Relaxed point defects in TaGe2 (P6222)

Each is one defect in a periodic cell, named by the atoms that it adds and removes. Nearby atoms may have rearranged, and its site needn't be the most stable one. Unless it was free, the lattice is the bulk crystal's, which may come from another functional.

P in place of one Ta atom (Ge48PTa23), relaxed in r2SCAN:
72
Lattice="4.9704 8.609 0 4.9704 -8.609 0 0 0 -13.488" pbc="T T T"
Ta 4.977 -4.295 -13.486
Ge 4.933 -1.406 -13.485
Ta 7.455 0.017 -13.486
P 2.517 0.834 -13.478
Ge 5.057 1.452 -13.48
Ge 7.463 2.948 -13.486
Ge 1.336 -0.736 -11.265
Ta 1.294 2.112 -11.293
Ge 3.716 -5.022 -11.24
Ge 6.253 -3.594 -11.237
Ta 3.746 -2.168 -11.2
Ge 6.229 -0.723 -11.223
Ge 3.762 0.628 -11.231
Ge 8.739 0.678 -11.232
Ta 6.234 2.139 -11.217
Ge 3.751 3.589 -11.211
Ge 6.261 4.996 -11.234
Ta 3.762 6.439 -11.229
Ge 6.249 -5.044 -9.008
Ge 3.719 -3.625 -8.981
Ta 6.226 -2.176 -8.978
Ge 3.757 -0.734 -8.958
Ge 8.742 -0.719 -8.988
Ge 1.222 0.677 -9.011
Ge 6.196 0.686 -8.982
Ta 3.74 2.13 -8.983
Ta 8.703 2.129 -8.994
Ge 6.242 3.583 -8.982
Ge 3.716 4.997 -8.983
Ta 6.219 6.433 -8.974
Ge 4.977 -7.219 -6.753
Ta 4.977 -4.333 -6.749
Ge 2.487 -2.927 -6.742
Ge 7.458 -2.929 -6.743
Ge 4.974 -1.428 -6.743
Ta 2.487 -0.01 -6.742
Ta 7.458 -0.027 -6.743
Ge 4.969 1.389 -6.733
Ge 2.487 2.873 -6.743
Ge 7.458 2.868 -6.743
Ta 4.969 4.277 -6.737
Ge 4.973 7.181 -6.742
Ge 3.704 -5.027 -4.504
Ge 6.23 -3.613 -4.503
Ta 3.727 -2.176 -4.512
Ge 1.217 -0.731 -4.524
Ge 6.174 -0.72 -4.499
Ge 3.753 0.677 -4.475
Ge 8.72 0.685 -4.503
Ta 1.235 2.13 -4.503
Ta 6.213 2.13 -4.492
Ge 3.697 3.564 -4.48
Ge 6.227 4.984 -4.505
Ta 3.72 6.433 -4.508
Ge 6.195 -5.024 -2.274
Ge 3.687 -3.614 -2.252
Ta 6.186 -2.171 -2.257
Ge 8.687 -0.724 -2.262
Ge 6.176 0.677 -2.255
Ta 8.683 2.138 -2.268
Ge 3.695 5.014 -2.25
Ta 6.199 6.441 -2.286
Ge 3.639 -0.738 -2.221
Ge 1.222 0.629 -2.248
Ta 3.685 2.113 -2.194
Ge 6.234 3.588 -2.246
Ge 4.896 -7.174 -0.007
Ge 2.487 -2.82 0.001
Ge 7.461 -2.765 0
Ge 2.488 3.199 0
Ta 4.971 4.317 -0.001
Ge 5.016 7.213 -0.001

P in place of one Ge atom (Ge47PTa24), relaxed in r2SCAN:
72
Lattice="4.9704 8.609 0 4.9704 -8.609 0 0 0 -13.488" pbc="T T T"
Ge 2.494 -2.892 -13.483
Ta 2.446 0.033 -13.483
Ge 7.444 2.911 -13.47
Ta 6.175 -6.47 -11.316
Ge 3.695 -5.002 -11.235
Ge 6.23 -3.595 -11.247
Ta 3.734 -2.149 -11.242
Ta 8.692 -2.147 -11.246
Ge 1.223 -0.711 -11.234
Ge 6.193 -0.701 -11.248
Ge 3.746 0.709 -11.244
Ge 8.717 0.709 -11.226
Ta 6.212 2.154 -11.234
Ge 3.704 3.597 -11.24
Ge 6.229 5.015 -11.237
Ta 3.727 -6.454 -8.99
Ge 6.232 -5.022 -9.011
Ge 3.709 -3.593 -8.988
Ta 6.212 -2.155 -8.994
Ta 1.244 -2.147 -8.989
Ge 3.753 -0.702 -8.993
Ge 8.718 -0.706 -8.987
Ge 1.224 0.72 -9.004
Ge 6.194 0.705 -8.988
Ta 3.73 2.153 -8.992
Ge 6.235 3.599 -8.987
Ge 3.706 5.013 -8.992
Ge 4.974 -7.199 -6.743
Ta 4.974 -4.307 -6.743
Ge 2.492 -2.895 -6.739
Ge 7.456 -2.895 -6.746
Ge 4.974 -1.406 -6.743
Ta 2.487 0.004 -6.75
Ta 7.46 0.005 -6.736
Ge 4.974 1.415 -6.743
Ge 2.488 2.899 -6.746
Ge 7.46 2.899 -6.739
Ta 4.974 4.311 -6.743
Ge 4.974 7.205 -6.743
Ge 3.716 -5.022 -4.475
Ge 6.238 -3.593 -4.498
Ta 3.736 -2.155 -4.492
Ge 1.23 -0.706 -4.498
Ge 6.195 -0.702 -4.492
Ge 3.753 0.705 -4.497
Ge 8.724 0.721 -4.482
Ta 1.25 2.155 -4.496
Ta 6.217 2.153 -4.494
Ge 3.713 3.599 -4.498
Ge 6.242 5.013 -4.493
Ta 3.733 6.462 -4.496
Ge 6.252 -5.002 -2.251
Ge 8.725 -0.711 -2.252
Ge 1.231 0.709 -2.259
Ta 3.735 2.154 -2.251
Ta 3.772 -6.47 -2.17
Ge 3.717 -3.595 -2.239
Ta 1.255 -2.148 -2.24
Ta 6.214 -2.149 -2.243
Ge 3.755 -0.701 -2.237
Ge 6.202 0.709 -2.241
Ge 6.244 3.597 -2.246
Ge 3.719 5.015 -2.249
P 4.974 -7.236 0.001
Ta 4.974 -4.348 0.001
Ge 7.453 -2.892 -0.002
Ge 4.974 -1.401 0.001
Ta 7.501 0.033 -0.003
Ge 4.974 1.409 0.001
Ge 2.504 2.911 -0.015
Ta 4.974 4.306 0.001
Ge 4.974 7.19 0.001
